Relaxed structures: Pm-3m Pd3Sn(100) on P-4m2 InGaAs2(100) [zincblende (110)]

3 cells of Pd3Sn(100) on 2 of InGaAs2(100), with [010] along [010]; the film is strained by +3.4% and −1.0% in the plane and −1.1% along its normal. The learned potential PET-MAD placed the film on the substrate, for up to three pairs of terminations. DFT then relaxed up to 6 Å on each side of the interface, with the rest of the substrate held and the rest of the film rigid, and the same atoms of each slab alone.

The interface (24 As, 12 Ga, 12 In, 27 Pd and 9 Sn atoms), relaxed in r2SCAN+rVV10:
84
Lattice="4.1287 0 0 0 11.8581 0 0 0 48" pbc="T T F"
As 2.058 4.101 6.793
As 2.058 10.031 6.793
In 4.123 5.509 7.431
In 4.123 11.438 7.431
As 0 1.605 9.04
Ga 2.066 2.978 8.993
As 0 7.534 9.04
Ga 2.066 8.907 8.993
As 2.065 4.307 11.109
In 0.001 5.923 11.132
As 2.065 10.236 11.109
In 0.001 11.852 11.132
As 0 1.602 13.181
Ga 2.064 2.965 13.181
As 0 7.531 13.181
Ga 2.064 8.893 13.181
In 0 0 15.245
As 2.064 4.327 15.245
In 0 5.929 15.245
As 2.064 10.256 15.245
As 0 1.602 17.31
Ga 2.064 2.965 17.31
As 0 7.531 17.31
Ga 2.064 8.893 17.31
In 0 0 19.374
As 2.064 4.327 19.374
In 0 5.929 19.374
As 2.064 10.256 19.374
As 0 1.602 21.438
Ga 2.064 2.965 21.438
As 0 7.531 21.438
Ga 2.064 8.893 21.438
In 0 0 23.503
As 2.064 4.327 23.503
In 0 5.929 23.503
As 2.064 10.256 23.503
Ga 2.064 8.852 25.531
As 0.018 1.623 25.561
Ga 2.064 2.974 25.564
As 4.114 7.5 25.597
As 2.197 10.236 27.533
In 0.12 0.029 27.621
As 1.974 4.26 27.674
In 4.068 5.922 27.695
As 3.169 1.143 29.803
Ga 2.881 9.464 29.768
Ga 1.199 3.477 29.916
As 0.895 7.204 29.894
Pd 1.059 1.306 31.241
Pd 3.206 3.307 31.348
Pd 2.997 7.346 31.331
Pd 0.88 9.309 31.258
Pd 1.035 5.346 31.499
Pd 3.045 11.22 31.503
Sn 3.1 5.301 33.336
Sn 3.127 1.387 33.421
Pd 1.1 3.274 33.377
Pd 0.975 7.38 33.379
Sn 3.043 9.255 33.44
Pd 1.011 11.253 33.392
Pd 1.03 5.321 35.314
Pd 3.073 7.276 35.334
Pd 1.041 1.363 35.372
Pd 3.121 3.362 35.355
Pd 1.015 9.294 35.381
Pd 3.091 11.256 35.354
Sn 3.099 1.372 37.285
Pd 1.033 3.349 37.323
Sn 3.099 5.324 37.285
Pd 1.033 7.301 37.323
Sn 3.099 9.277 37.285
Pd 1.033 11.254 37.323
Pd 1.036 1.374 39.292
Pd 3.099 3.35 39.28
Pd 1.036 5.327 39.292
Pd 3.099 7.302 39.28
Pd 1.036 9.279 39.292
Pd 3.099 11.255 39.28
Sn 3.099 1.374 41.188
Pd 1.038 3.35 41.217
Sn 3.099 5.327 41.188
Pd 1.038 7.303 41.217
Sn 3.099 9.279 41.188
Pd 1.038 11.256 41.217

The strained slab of Pm-3m Pd3Sn(100) alone (27 Pd and 9 Sn atoms), relaxed in r2SCAN+rVV10:
36
Lattice="4.1287 0 0 0 11.8581 0 0 0 23.04" pbc="T T F"
Pd 1.031 1.344 6.676
Pd 3.095 3.32 6.694
Pd 1.031 5.297 6.678
Pd 3.094 7.27 6.696
Pd 1.03 9.248 6.674
Pd 3.096 11.226 6.692
Sn 3.095 1.344 8.495
Sn 3.094 5.297 8.497
Sn 3.094 9.251 8.494
Pd 1.031 3.32 8.579
Pd 1.028 7.276 8.58
Pd 1.032 11.225 8.578
Pd 1.03 1.344 10.511
Pd 3.095 3.321 10.509
Pd 1.029 5.297 10.51
Pd 3.094 7.275 10.509
Pd 1.03 9.251 10.513
Pd 3.095 11.227 10.507
Sn 3.095 1.345 12.434
Sn 3.095 5.298 12.434
Sn 3.095 9.25 12.434
Pd 1.029 3.322 12.472
Pd 1.029 7.275 12.472
Pd 1.029 11.227 12.472
Pd 1.032 1.347 14.441
Pd 3.095 3.323 14.429
Pd 1.032 5.3 14.441
Pd 3.095 7.276 14.429
Pd 1.032 9.253 14.441
Pd 3.095 11.229 14.429
Sn 3.095 1.347 16.337
Sn 3.095 5.3 16.337
Sn 3.095 9.252 16.337
Pd 1.034 3.324 16.366
Pd 1.034 7.276 16.366
Pd 1.034 11.229 16.366

The interface (24 As, 12 Ga, 12 In, 27 Pd and 9 Sn atoms), relaxed in r2SCAN+rVV10:
84
Lattice="4.1287 0 0 0 11.8581 0 0 0 48" pbc="T T F"
As 4.125 1.472 6.663
As 4.125 7.401 6.663
Ga 2.061 2.571 7.432
Ga 2.061 8.5 7.432
In 0.001 0.029 8.898
In 0.001 5.958 8.898
As 2.063 4.346 9.093
As 2.063 10.274 9.093
As 0.002 1.565 11.069
Ga 2.066 2.944 11.134
As 0.002 7.494 11.069
Ga 2.066 8.873 11.134
In 0 0 13.17
As 2.064 4.327 13.17
In 0 5.929 13.17
As 2.064 10.256 13.17
As 0 1.602 15.234
Ga 2.064 2.965 15.234
As 0 7.531 15.234
Ga 2.064 8.893 15.234
In 0 0 17.299
As 2.064 4.327 17.299
In 0 5.929 17.299
As 2.064 10.256 17.299
As 0 1.602 19.363
Ga 2.064 2.965 19.363
As 0 7.531 19.363
Ga 2.064 8.893 19.363
In 0 0 21.427
As 2.064 4.327 21.427
In 0 5.929 21.427
As 2.064 10.256 21.427
As 0 1.602 23.492
Ga 2.064 2.965 23.492
As 0 7.531 23.492
Ga 2.064 8.893 23.492
As 2.032 4.355 25.537
In 0.026 11.82 25.532
In 4.094 5.949 25.569
As 2.087 10.225 25.579
As 0.099 1.587 27.555
Ga 2.206 3.023 27.602
As 4.011 7.478 27.696
Ga 1.89 8.925 27.693
In 3.288 0.402 29.691
As 2.904 3.944 29.845
In 0.885 6.245 29.797
As 1.23 9.981 29.958
Pd 0.966 4.078 31.4
Pd 1.158 0.201 31.469
Pd 3.212 10.094 31.462
Pd 3.091 2.195 31.631
Pd 3.008 6.095 31.561
Pd 1.07 8.148 31.622
Sn 3.144 0.187 33.527
Pd 1.015 2.174 33.533
Pd 0.964 6.067 33.51
Sn 3.111 8.095 33.464
Pd 1.079 10.146 33.54
Sn 3.05 4.168 33.555
Pd 1.035 0.218 35.514
Pd 3.079 2.174 35.483
Pd 1.008 4.147 35.499
Pd 3.062 6.144 35.486
Pd 1.026 8.099 35.452
Pd 3.108 10.069 35.468
Sn 3.081 0.201 37.414
Sn 3.081 4.154 37.414
Sn 3.081 8.106 37.414
Pd 1.016 2.178 37.452
Pd 1.016 6.131 37.452
Pd 1.016 10.083 37.452
Pd 1.019 0.203 39.421
Pd 3.082 2.179 39.409
Pd 1.019 4.156 39.421
Pd 3.082 6.132 39.409
Pd 1.019 8.108 39.421
Pd 3.082 10.085 39.409
Sn 3.081 0.203 41.317
Pd 1.02 2.18 41.346
Sn 3.081 4.156 41.317
Pd 1.02 6.132 41.346
Sn 3.081 8.108 41.317
Pd 1.02 10.085 41.346

The interface (24 As, 12 Ga, 12 In, 27 Pd and 9 Sn atoms), relaxed in r2SCAN+rVV10:
84
Lattice="4.1287 0 0 0 11.8581 0 0 0 50.4" pbc="T T F"
As 4.125 1.472 7.643
As 4.125 7.401 7.643
Ga 2.061 2.571 8.412
Ga 2.061 8.5 8.412
In 0.001 0.029 9.878
In 0.001 5.958 9.878
As 2.063 4.346 10.073
As 2.063 10.274 10.073
As 0.002 1.565 12.049
As 0.002 7.494 12.049
Ga 2.066 2.944 12.114
Ga 2.066 8.873 12.114
In 0 0 14.15
As 2.064 4.327 14.15
In 0 5.929 14.15
As 2.064 10.256 14.15
As 0 1.602 16.214
Ga 2.064 2.965 16.214
As 0 7.531 16.214
Ga 2.064 8.893 16.214
In 0 0 18.279
As 2.064 4.327 18.279
In 0 5.929 18.279
As 2.064 10.256 18.279
As 0 1.602 20.343
Ga 2.064 2.965 20.343
As 0 7.531 20.343
Ga 2.064 8.893 20.343
In 0 0 22.407
As 2.064 4.327 22.407
In 0 5.929 22.407
As 2.064 10.256 22.407
As 0 1.602 24.472
Ga 2.064 2.965 24.472
As 0 7.531 24.472
Ga 2.064 8.893 24.472
In 4.097 -0.001 26.536
As 2.064 4.322 26.532
In 4.124 5.918 26.534
As 2.025 10.264 26.52
As 0.047 1.626 28.587
Ga 2.105 2.986 28.613
As 3.975 7.541 28.587
Ga 1.899 8.887 28.56
In 0.104 11.794 30.537
As 1.978 4.237 30.702
In 0.007 5.992 30.673
As 2.205 10.147 30.665
Pd 1.304 3.063 32.926
Pd 1.147 10.998 32.92
Pd 1.045 6.986 33.029
Sn 3.22 8.912 33.081
Sn 3.292 1.162 33.166
Sn 3.26 4.991 33.339
Pd 1.229 1.065 34.975
Pd 1.191 8.998 34.97
Pd 3.267 10.943 34.952
Pd 3.305 3.009 35.102
Pd 1.211 5.009 35.101
Pd 3.23 7.031 35.099
Pd 1.205 10.955 36.936
Pd 1.219 3.008 36.998
Pd 1.184 7.033 36.988
Sn 3.262 9.002 37.043
Sn 3.282 1.033 37.05
Sn 3.271 5.027 37.086
Pd 1.208 1.067 38.967
Pd 3.275 3.043 38.967
Pd 1.208 5.019 38.967
Pd 3.275 6.996 38.967
Pd 1.208 8.972 38.967
Pd 3.275 10.949 38.967
Pd 1.211 3.044 40.898
Pd 1.211 6.996 40.898
Pd 1.211 10.949 40.898
Sn 3.273 1.067 40.977
Sn 3.273 5.019 40.977
Sn 3.273 8.972 40.977
Pd 1.209 1.067 42.799
Pd 3.275 3.041 42.78
Pd 1.209 5.02 42.799
Pd 3.275 6.994 42.78
Pd 1.209 8.973 42.799
Pd 3.275 10.947 42.78

The strained slab of Pm-3m Pd3Sn(100) alone (27 Pd and 9 Sn atoms), relaxed in r2SCAN+rVV10:
36
Lattice="4.1287 0 0 0 11.8581 0 0 0 23.04" pbc="T T F"
Pd 1.172 3.03 6.666
Pd 1.173 6.981 6.666
Pd 1.172 10.935 6.666
Sn 3.236 1.053 6.765
Sn 3.237 5.006 6.766
Sn 3.236 8.958 6.766
Pd 1.172 1.053 8.61
Pd 3.237 3.03 8.634
Pd 1.172 5.006 8.611
Pd 3.237 6.982 8.634
Pd 1.172 8.959 8.61
Pd 3.236 10.935 8.634
Pd 1.172 3.029 10.53
Pd 1.172 6.983 10.53
Pd 1.172 10.935 10.529
Sn 3.236 1.053 10.669
Sn 3.236 5.006 10.669
Sn 3.236 8.959 10.669
Pd 1.171 1.053 12.538
Pd 3.238 3.03 12.537
Pd 1.171 5.006 12.538
Pd 3.238 6.982 12.537
Pd 1.171 8.958 12.538
Pd 3.238 10.935 12.537
Sn 3.236 1.053 14.547
Pd 1.173 3.03 14.468
Sn 3.236 5.006 14.547
Pd 1.173 6.983 14.468
Sn 3.236 8.958 14.547
Pd 1.173 10.935 14.468
Pd 1.172 1.054 16.37
Pd 3.238 3.027 16.351
Pd 1.172 5.006 16.37
Pd 3.238 6.98 16.351
Pd 1.172 8.959 16.37
Pd 3.238 10.933 16.351
